Relaxed crystal structures

Ho3PbN (Pm-3m), relaxed in r2SCAN:
{"group": "Pm-3m", "cell": {"a": 4.77}, "sites": [["Ho", "3c", 0, 0.5, 0.5], ["Pb", "1a", 0, 0, 0], ["N", "1b", 0.5, 0.5, 0.5]]}

Ho3TlN (Pm-3m), relaxed in r2SCAN:
{"group": "Pm-3m", "cell": {"a": 4.757}, "sites": [["Ho", "3c", 0, 0.5, 0.5], ["Tl", "1a", 0, 0, 0], ["N", "1b", 0.5, 0.5, 0.5]]}
